Relaxed point defects in Zn2AsN3 (Cmc21)

Each is one defect in a periodic cell, named by the atoms that it adds and removes. Nearby atoms may have rearranged, and its site needn't be the most stable one. Unless it was free, the lattice is the bulk crystal's, which may come from another functional.

One Zn vacancy (As16N48Zn31), relaxed in r2SCAN:
95
Lattice="9.5945 -5.5744 0 -19.1891 0 0 0 5.5744 -10.3069" pbc="T T T"
Zn -1.548 0.918 -10.279
Zn 8.019 0.879 -10.303
Zn -15.7 3.652 -10.265
Zn -3.105 3.696 -10.292
Zn -6.415 3.872 -10.255
N -4.764 0.816 -8.506
N 4.789 0.784 -8.513
N -9.582 3.552 -8.534
N -0.018 3.551 -8.505
N -11.065 1.033 -8.298
N -1.462 1.018 -8.273
N 1.478 1.024 -8.288
N -15.853 3.839 -8.316
N -12.921 3.825 -8.302
N -6.265 3.804 -8.301
N -3.317 3.824 -8.292
N -8.106 1.001 -8.156
Zn -8.018 -0.903 -7.76
As -4.777 -0.875 -7.817
As 4.811 -0.928 -7.806
Zn 8.014 -0.891 -7.752
As -9.567 1.834 -7.816
As -0.002 1.873 -7.805
Zn -1.592 -0.903 -7.747
Zn 1.589 -0.904 -7.723
Zn -12.763 1.911 -7.744
Zn -6.406 1.868 -7.74
Zn -3.175 1.898 -7.727
Zn 3.18 1.915 -7.725
N -4.797 -0.763 -5.943
N 4.787 -0.773 -5.945
N -9.625 2.025 -5.927
N -0.008 2.016 -5.94
N -11.068 -1.021 -5.734
N -8.121 -1.032 -5.724
N -1.482 -1.022 -5.73
N 1.465 -1.032 -5.693
N -15.865 1.777 -5.692
N -12.918 1.768 -5.732
N -6.26 1.775 -5.707
N -3.323 1.773 -5.714
Zn -3.192 -1.885 -5.162
As -0.028 -1.87 -5.23
Zn 3.203 -1.902 -5.157
Zn 6.419 -1.889 -5.152
As -9.598 -1.85 -5.234
Zn -6.399 -1.842 -5.19
As -14.377 0.933 -5.246
Zn -11.194 0.895 -5.168
Zn -8.003 0.907 -5.204
As -4.792 0.945 -5.222
Zn -1.611 0.893 -5.171
Zn 1.562 0.914 -5.223
N -9.609 -1.99 -3.381
N -14.393 0.798 -3.365
N -4.801 0.784 -3.354
N -0.002 -2.003 -3.35
N -3.322 -1.747 -3.151
N -11.062 1.039 -3.17
N -8.119 1.036 -3.176
N -1.489 1.023 -3.179
N -17.759 1.065 -3.172
N -12.926 -1.741 -3.147
N -6.269 -1.733 -3.128
N 3.326 -1.746 -3.108
Zn -6.437 -3.647 -2.941
Zn 1.608 -0.859 -2.884
As -9.656 -3.677 -2.641
Zn -3.147 -3.655 -2.558
As 0.004 -3.729 -2.632
Zn 3.178 -3.686 -2.586
Zn 6.413 -3.667 -2.571
As -14.378 -0.903 -2.618
Zn -11.205 -0.865 -2.562
Zn -8.012 -0.872 -2.603
As -4.78 -0.914 -2.646
Zn -1.604 -0.878 -2.545
N -9.799 -3.488 -0.863
N 0.008 -3.598 -0.799
N -4.795 -0.767 -0.78
N -14.331 -0.691 -0.79
N -3.197 -3.779 -0.56
N 3.32 -3.794 -0.565
N 6.27 -3.793 -0.559
N -8.119 -1.054 -0.6
N -11.045 -0.969 -0.557
N -1.427 -1.03 -0.561
N -17.005 0.085 -0.642
N -7.546 -4.462 -0.252
As 4.812 -4.626 -0.066
As -4.776 -4.423 -0.112
As -9.609 -1.88 -0.091
As 0.135 -1.809 -0.119
Zn 1.581 -4.669 -0.002
Zn -12.734 -1.846 -0.005
